Relaxed structures: Cmcm ZrSi2(010) on P-4m2 AlInAs2(001) [zincblende (100)]

5 cells of ZrSi2(010) on 4 of AlInAs2(001), with [201] along [010]; the film is strained by +1.1% and +0.6% in the plane and −0.4% along its normal. The learned potential PET-MAD placed the film on the substrate, for up to three pairs of terminations. DFT then relaxed up to 6 Å on each side of the interface, with the rest of the substrate held and the rest of the film rigid, and the same atoms of each slab alone.

The interface (16 Al, 32 As, 16 In, 40 Si and 20 Zr atoms), relaxed in r2SCAN+rVV10:
124
Lattice="0 8.2796 0 -8.2796 0 0 0 0 50.4" pbc="T T F"
In -0.003 0.006 7.394
In -4.143 4.146 7.394
As -4.138 1.679 7.594
As 0 2.473 7.594
As -8.277 5.818 7.594
As -4.14 6.612 7.594
Al -6.209 2.067 9.021
Al -2.072 2.068 9.023
Al -6.212 6.207 9.023
Al -2.069 6.206 9.021
As -6.192 4.136 10.395
As -2.086 4.137 10.396
As -6.225 8.277 10.396
As -2.053 8.275 10.395
In -4.14 0 11.993
In 0 0 11.993
In -4.14 4.14 11.993
In 0 4.14 11.993
As -4.14 2.07 13.594
As 0 2.07 13.594
As -4.14 6.21 13.594
As 0 6.21 13.594
Al -6.21 2.07 14.942
Al -2.07 2.07 14.942
Al -6.21 6.21 14.942
Al -2.07 6.21 14.942
As -6.21 0 16.29
As -2.07 0 16.29
As -6.21 4.14 16.29
As -2.07 4.14 16.29
In -4.14 0 17.891
In 0 0 17.891
In -4.14 4.14 17.891
In 0 4.14 17.891
As -4.14 2.07 19.492
As 0 2.07 19.492
As -4.14 6.21 19.492
As 0 6.21 19.492
Al -6.21 2.07 20.84
Al -2.07 2.07 20.84
Al -6.21 6.21 20.84
Al -2.07 6.21 20.84
As -6.21 0 22.188
As -2.07 0 22.188
As -6.21 4.14 22.188
As -2.07 4.14 22.188
In -4.14 0 23.789
In 0 0 23.789
In -4.14 4.14 23.789
In 0 4.14 23.789
As -8.259 2.082 25.4
As -4.173 2.058 25.398
As -0.017 6.154 25.389
As -4.136 6.266 25.39
Al -2.078 2.069 26.746
Al -6.218 6.21 26.732
Al -2.076 6.21 26.792
Al -6.217 2.07 26.884
As -2.365 4.133 28.148
As -5.436 4.295 28.084
As -7.017 8.118 28.085
As -1.799 0.007 28.154
In -4.48 0.547 28.555
In -7.97 3.587 28.558
Zr -6.231 6.206 30.267
Zr -7.905 1.166 30.456
Zr -4.559 2.964 30.459
Zr -1.33 4.54 30.704
Zr -2.853 7.87 30.704
Si -5.389 0.445 31.208
Si -7.074 3.687 31.21
Si -3.785 5.455 31.21
Si -0.398 6.954 31.21
Si -2.092 2.066 31.259
Si -5.411 4.551 32.706
Si -7.052 7.86 32.706
Si -3.762 1.238 32.771
Si -0.422 2.893 32.771
Si -2.092 6.205 32.813
Zr -1.24 0.403 33.58
Zr -6.232 2.065 33.58
Zr -2.944 3.728 33.58
Zr -7.866 5.386 33.569
Zr -4.598 7.025 33.568
Si -5.404 0.408 35.702
Si -7.888 1.239 35.7
Si -2.092 2.064 35.702
Si -4.576 2.895 35.7
Si -7.06 3.72 35.702
Si -1.264 4.551 35.7
Si -3.748 5.375 35.702
Si -6.232 6.207 35.7
Si -0.436 7.031 35.702
Si -2.92 7.863 35.7
Zr -3.749 1.24 37.833
Zr -0.438 2.896 37.833
Zr -5.405 4.552 37.833
Zr -2.093 6.208 37.833
Zr -7.061 7.864 37.833
Si -1.264 0.412 38.622
Si -6.232 2.068 38.622
Si -2.92 3.724 38.622
Si -7.888 5.38 38.622
Si -4.576 7.036 38.622
Si -7.894 1.233 40.173
Si -4.582 2.889 40.173
Si -1.27 4.545 40.173
Si -6.238 6.201 40.173
Si -2.926 7.857 40.173
Zr -5.411 0.403 40.907
Zr -2.099 2.059 40.907
Zr -7.067 3.715 40.907
Zr -3.755 5.371 40.907
Zr -0.443 7.027 40.907
Si -1.273 0.408 43.073
Si -3.753 1.229 43.071
Si -6.24 2.064 43.073
Si -0.441 2.885 43.071
Si -2.929 3.72 43.073
Si -5.409 4.541 43.071
Si -7.896 5.376 43.073
Si -2.097 6.197 43.071
Si -4.585 7.032 43.073
Si -7.064 7.852 43.071

The strained slab of Cmcm ZrSi2(010) alone (40 Si and 20 Zr atoms), relaxed in r2SCAN+rVV10:
60
Lattice="0 8.2796 0 -8.2796 0 0 0 0 25.6" pbc="T T F"
Zr -7.895 1.236 6.585
Zr -4.582 2.892 6.584
Zr -1.271 4.548 6.584
Zr -6.239 6.204 6.585
Zr -2.928 7.86 6.584
Si -2.099 2.064 6.945
Si -3.755 5.376 6.935
Si -0.444 7.032 6.944
Si -5.411 0.408 6.953
Si -7.066 3.72 6.954
Si -3.754 1.237 8.63
Si -0.444 2.891 8.63
Si -5.408 4.55 8.629
Si -2.1 6.204 8.627
Si -7.068 7.86 8.63
Zr -1.272 0.408 9.51
Zr -6.239 2.065 9.51
Zr -2.927 3.72 9.51
Zr -7.895 5.376 9.51
Zr -4.583 7.033 9.51
Si -5.411 0.406 11.623
Si -7.895 1.237 11.621
Si -2.099 2.062 11.623
Si -4.583 2.893 11.621
Si -7.067 3.718 11.623
Si -1.271 4.549 11.621
Si -3.755 5.374 11.623
Si -6.239 6.205 11.621
Si -0.444 7.029 11.623
Si -2.927 7.861 11.621
Zr -3.756 1.238 13.754
Zr -0.445 2.894 13.754
Zr -5.412 4.55 13.754
Zr -2.101 6.206 13.754
Zr -7.068 7.862 13.754
Si -1.272 0.41 14.543
Si -6.239 2.066 14.543
Si -2.928 3.722 14.543
Si -7.895 5.378 14.543
Si -4.584 7.034 14.543
Si -7.901 1.232 16.095
Si -4.589 2.888 16.095
Si -1.277 4.543 16.095
Si -6.245 6.199 16.095
Si -2.933 7.855 16.095
Zr -5.418 0.401 16.829
Zr -2.106 2.057 16.829
Zr -7.074 3.713 16.829
Zr -3.762 5.369 16.829
Zr -0.45 7.025 16.829
Si -1.28 0.406 18.994
Si -3.76 1.227 18.993
Si -6.248 2.062 18.994
Si -0.448 2.883 18.993
Si -2.936 3.718 18.994
Si -5.416 4.539 18.993
Si -7.904 5.374 18.994
Si -2.104 6.195 18.993
Si -4.592 7.03 18.994
Si -7.072 7.851 18.993

The interface (16 Al, 32 As, 16 In, 40 Si and 20 Zr atoms), relaxed in r2SCAN+rVV10:
124
Lattice="0 8.2796 0 -8.2796 0 0 0 0 50.4" pbc="T T F"
In -0.003 0.006 7.163
In -4.143 4.146 7.163
As -4.138 1.679 7.362
As 0 2.473 7.362
As -8.277 5.818 7.362
As -4.14 6.612 7.362
Al -6.209 2.067 8.79
Al -2.072 2.068 8.791
Al -6.212 6.207 8.791
Al -2.069 6.206 8.79
As -6.192 4.136 10.164
As -2.086 4.137 10.165
As -6.225 8.277 10.165
As -2.053 8.275 10.164
In -4.14 0 11.761
In 0 0 11.761
In -4.14 4.14 11.761
In 0 4.14 11.761
As -4.14 2.07 13.362
As 0 2.07 13.362
As -4.14 6.21 13.362
As 0 6.21 13.362
Al -6.21 2.07 14.71
Al -2.07 2.07 14.71
Al -6.21 6.21 14.71
Al -2.07 6.21 14.71
As -6.21 0 16.058
As -2.07 0 16.058
As -6.21 4.14 16.058
As -2.07 4.14 16.058
In -4.14 0 17.659
In 0 0 17.659
In -4.14 4.14 17.659
In 0 4.14 17.659
As -4.14 2.07 19.26
As 0 2.07 19.26
As -4.14 6.21 19.26
As 0 6.21 19.26
Al -6.21 2.07 20.608
Al -2.07 2.07 20.608
Al -6.21 6.21 20.608
Al -2.07 6.21 20.608
As -6.21 0 21.957
As -2.07 0 21.957
As -6.21 4.14 21.957
As -2.07 4.14 21.957
In -4.14 0 23.558
In 0 0 23.558
In -4.14 4.14 23.558
In 0 4.14 23.558
As -4.177 6.227 25.116
As -4.077 2.046 25.189
As -8.233 2.091 25.183
As -0.074 6.187 25.172
Al -2.186 6.055 26.545
Al -6.227 6.328 26.467
Al -1.985 1.964 26.617
Al -6.159 2.175 26.582
As -6.734 0.072 27.776
As -2.497 3.975 27.94
As -5.91 4.364 27.958
As -2.032 7.986 28.095
In -4.301 1.088 28.598
In -0.142 4.734 28.601
Si -4.694 4.856 30.136
Si -1.234 6.711 30.103
Si -6.283 8.191 30.148
Si -2.934 1.587 30.92
Si -7.932 3.25 30.911
Zr -2.17 4.118 30.967
Zr -5.431 2.407 31.141
Zr -7.065 5.765 31.116
Zr -3.76 7.309 31.051
Zr -0.43 0.759 31.15
Si -4.595 0.734 33.208
Si -7.077 1.579 33.242
Si -1.292 2.419 33.217
Si -3.766 3.238 33.201
Si -6.266 4.079 33.229
Si -0.477 4.907 33.173
Si -2.964 5.712 33.173
Si -5.428 6.538 33.204
Si -7.915 7.391 33.222
Si -2.128 8.178 33.212
Zr -2.95 1.58 35.362
Zr -7.918 3.236 35.362
Zr -4.606 4.892 35.362
Zr -1.294 6.548 35.362
Zr -6.262 8.204 35.362
Si -0.465 0.752 36.15
Si -5.433 2.408 36.15
Si -2.121 4.064 36.15
Si -7.089 5.72 36.15
Si -3.777 7.376 36.15
Si -7.087 1.577 37.685
Si -3.775 3.232 37.685
Si -0.464 4.888 37.685
Si -5.431 6.544 37.685
Si -2.119 8.2 37.685
Zr -4.603 0.749 38.475
Zr -1.292 2.405 38.475
Zr -6.259 4.061 38.475
Zr -2.947 5.717 38.475
Zr -7.915 7.373 38.475
Si -0.465 0.748 40.623
Si -2.948 1.581 40.621
Si -5.432 2.405 40.623
Si -7.915 3.237 40.621
Si -2.12 4.06 40.623
Si -4.604 4.893 40.621
Si -7.088 5.716 40.623
Si -1.292 6.549 40.621
Si -3.776 7.372 40.623
Si -6.259 8.204 40.621
Zr -7.091 1.576 42.733
Zr -3.78 3.232 42.733
Zr -0.468 4.888 42.733
Zr -5.435 6.544 42.733
Zr -2.124 8.2 42.733
Si -4.608 0.748 43.286
Si -1.296 2.404 43.286
Si -6.264 4.06 43.286
Si -2.952 5.716 43.286
Si -7.92 7.372 43.286

The strained slab of Cmcm ZrSi2(010) alone (40 Si and 20 Zr atoms), relaxed in r2SCAN+rVV10:
60
Lattice="0 8.2796 0 -8.2796 0 0 0 0 25.92" pbc="T T F"
Si -2.982 1.588 6.683
Si -7.949 3.243 6.681
Si -4.638 4.9 6.685
Si -1.327 6.555 6.683
Si -6.294 8.211 6.683
Zr -0.499 0.76 7.188
Zr -5.465 2.415 7.188
Zr -2.154 4.071 7.188
Zr -7.122 5.727 7.188
Zr -3.81 7.384 7.188
Si -4.638 0.76 9.297
Si -7.122 1.588 9.296
Si -1.326 2.416 9.297
Si -3.81 3.244 9.296
Si -6.294 4.072 9.297
Si -0.497 4.899 9.296
Si -2.982 5.728 9.297
Si -5.466 6.555 9.296
Si -7.949 7.383 9.297
Si -2.154 8.211 9.296
Zr -2.982 1.588 11.431
Zr -7.95 3.244 11.431
Zr -4.638 4.899 11.431
Zr -1.326 6.555 11.431
Zr -6.294 8.211 11.431
Si -0.497 0.76 12.219
Si -5.465 2.416 12.219
Si -2.153 4.071 12.219
Si -7.121 5.727 12.219
Si -3.809 7.383 12.219
Si -7.119 1.584 13.754
Si -3.807 3.24 13.754
Si -0.496 4.896 13.754
Si -5.463 6.552 13.754
Si -2.151 8.208 13.754
Zr -4.635 0.757 14.544
Zr -1.323 2.413 14.544
Zr -6.291 4.069 14.544
Zr -2.979 5.724 14.544
Zr -7.947 7.38 14.544
Si -0.497 0.756 16.692
Si -2.98 1.589 16.689
Si -5.464 2.412 16.692
Si -7.947 3.244 16.689
Si -2.152 4.068 16.692
Si -4.636 4.9 16.689
Si -7.12 5.724 16.692
Si -1.324 6.556 16.689
Si -3.808 7.38 16.692
Si -6.291 8.212 16.689
Zr -7.123 1.584 18.802
Zr -3.812 3.24 18.802
Zr -0.5 4.896 18.802
Zr -5.467 6.552 18.802
Zr -2.156 8.208 18.802
Si -4.64 0.756 19.355
Si -1.328 2.412 19.355
Si -6.296 4.067 19.355
Si -2.984 5.723 19.355
Si -7.952 7.379 19.355

The interface (16 Al, 32 As, 16 In, 40 Si and 20 Zr atoms), relaxed in r2SCAN+rVV10:
124
Lattice="0 8.2796 0 -8.2796 0 0 0 0 50.4" pbc="T T F"
In -0.003 0.006 7.347
In -4.143 4.146 7.347
As -4.138 1.679 7.546
As 0 2.473 7.546
As -8.277 5.818 7.546
As -4.14 6.612 7.546
Al -6.209 2.067 8.974
Al -2.072 2.068 8.976
Al -6.212 6.207 8.976
Al -2.069 6.206 8.974
As -6.192 4.136 10.348
As -2.086 4.137 10.349
As -6.225 8.277 10.349
As -2.053 8.275 10.348
In -4.14 0 11.945
In 0 0 11.945
In -4.14 4.14 11.945
In 0 4.14 11.945
As -4.14 2.07 13.546
As 0 2.07 13.546
As -4.14 6.21 13.546
As 0 6.21 13.546
Al -6.21 2.07 14.894
Al -2.07 2.07 14.894
Al -6.21 6.21 14.894
Al -2.07 6.21 14.894
As -6.21 0 16.242
As -2.07 0 16.242
As -6.21 4.14 16.242
As -2.07 4.14 16.242
In -4.14 0 17.843
In 0 0 17.843
In -4.14 4.14 17.843
In 0 4.14 17.843
As -4.14 2.07 19.444
As 0 2.07 19.444
As -4.14 6.21 19.444
As 0 6.21 19.444
Al -6.21 2.07 20.793
Al -2.07 2.07 20.793
Al -6.21 6.21 20.793
Al -2.07 6.21 20.793
As -6.21 0 22.141
As -2.07 0 22.141
As -6.21 4.14 22.141
As -2.07 4.14 22.141
In -4.14 0 23.742
In 0 0 23.742
In -4.14 4.14 23.742
In 0 4.14 23.742
As -4.164 2.035 25.349
As -8.256 2.105 25.35
As -0.021 6.169 25.357
As -4.122 6.251 25.357
Al -2.071 2.072 26.703
Al -6.211 6.21 26.71
Al -6.21 2.071 26.8
Al -2.071 6.21 26.796
As -1.653 0.042 28.077
As -2.491 4.101 28.077
As -5.596 4.181 28.059
As -6.828 8.24 28.059
In -4.241 0.067 28.552
In -8.182 4.075 28.554
Si -5.322 4.474 30.544
Si -7.1 7.947 30.544
Si -1.231 0.375 30.573
Si -2.914 3.766 30.573
Si -8.023 5.598 30.635
Si -4.402 6.825 30.635
Si -3.741 1.406 30.73
Si -0.405 2.735 30.73
Si -2.073 6.211 30.777
Si -6.212 2.071 30.875
Zr -6.212 6.21 32.659
Zr -1.26 4.543 32.776
Zr -2.885 7.878 32.776
Zr -7.858 1.237 32.866
Zr -4.566 2.905 32.867
Si -5.383 0.396 33.567
Si -2.073 2.071 33.584
Si -7.042 3.745 33.567
Si -3.73 5.39 33.57
Si -0.415 7.031 33.57
Si -3.729 1.243 35.109
Si -0.417 2.898 35.109
Si -5.384 4.554 35.109
Si -2.073 6.21 35.109
Si -7.04 7.866 35.109
Zr -1.245 0.415 35.898
Zr -6.212 2.071 35.898
Zr -2.901 3.727 35.898
Zr -7.868 5.383 35.898
Zr -4.556 7.039 35.898
Si -5.386 0.414 38.03
Si -7.87 1.245 38.028
Si -2.074 2.07 38.03
Si -4.558 2.901 38.028
Si -7.042 3.725 38.03
Si -1.246 4.557 38.028
Si -3.73 5.381 38.03
Si -6.213 6.213 38.028
Si -0.418 7.037 38.03
Si -2.902 7.869 38.028
Zr -3.731 1.244 40.135
Zr -0.419 2.9 40.135
Zr -5.387 4.556 40.135
Zr -2.075 6.212 40.135
Zr -7.043 7.868 40.135
Si -1.247 0.417 41.033
Si -6.215 2.073 41.033
Si -2.903 3.729 41.033
Si -7.871 5.385 41.033
Si -4.559 7.041 41.033
Si -7.869 1.245 42.716
Si -4.558 2.901 42.716
Si -1.246 4.557 42.716
Si -6.213 6.213 42.716
Si -2.902 7.869 42.716
Zr -5.388 0.418 43.047
Zr -2.076 2.074 43.047
Zr -7.044 3.729 43.047
Zr -3.732 5.386 43.047
Zr -0.42 7.041 43.047

The strained slab of Cmcm ZrSi2(010) alone (40 Si and 20 Zr atoms), relaxed in r2SCAN+rVV10:
60
Lattice="0 8.2796 0 -8.2796 0 0 0 0 25.6" pbc="T T F"
Si -1.247 0.419 6.589
Si -3.731 1.248 6.613
Si -6.215 2.075 6.589
Si -0.419 2.904 6.613
Si -2.903 3.731 6.589
Si -5.387 4.56 6.613
Si -7.871 5.387 6.589
Si -2.075 6.216 6.613
Si -4.559 7.043 6.589
Si -7.043 7.872 6.613
Zr -7.871 1.248 8.806
Zr -4.559 2.903 8.806
Zr -1.247 4.559 8.806
Zr -6.215 6.215 8.806
Zr -2.903 7.871 8.806
Si -5.387 0.42 9.492
Si -2.075 2.076 9.492
Si -7.043 3.732 9.492
Si -3.731 5.387 9.492
Si -0.419 7.043 9.492
Si -3.731 1.247 11.055
Si -0.419 2.903 11.055
Si -5.387 4.559 11.055
Si -2.075 6.215 11.055
Si -7.043 7.871 11.055
Zr -1.247 0.42 11.845
Zr -6.215 2.076 11.845
Zr -2.903 3.732 11.845
Zr -7.87 5.388 11.845
Zr -4.559 7.043 11.845
Si -5.388 0.418 13.977
Si -7.872 1.25 13.975
Si -2.076 2.074 13.977
Si -4.56 2.906 13.975
Si -7.044 3.73 13.977
Si -1.248 4.562 13.975
Si -3.732 5.386 13.977
Si -6.216 6.218 13.975
Si -0.42 7.042 13.977
Si -2.904 7.873 13.975
Zr -3.733 1.249 16.082
Zr -0.421 2.905 16.082
Zr -5.389 4.561 16.082
Zr -2.077 6.217 16.082
Zr -7.045 7.873 16.082
Si -1.249 0.422 16.98
Si -6.217 2.078 16.98
Si -2.905 3.734 16.98
Si -7.873 5.39 16.98
Si -4.561 7.046 16.98
Si -7.872 1.25 18.663
Si -4.56 2.906 18.663
Si -1.248 4.562 18.663
Si -6.216 6.218 18.663
Si -2.904 7.874 18.663
Zr -5.39 0.422 18.994
Zr -2.078 2.078 18.994
Zr -7.046 3.734 18.994
Zr -3.734 5.39 18.994
Zr -0.422 7.046 18.994
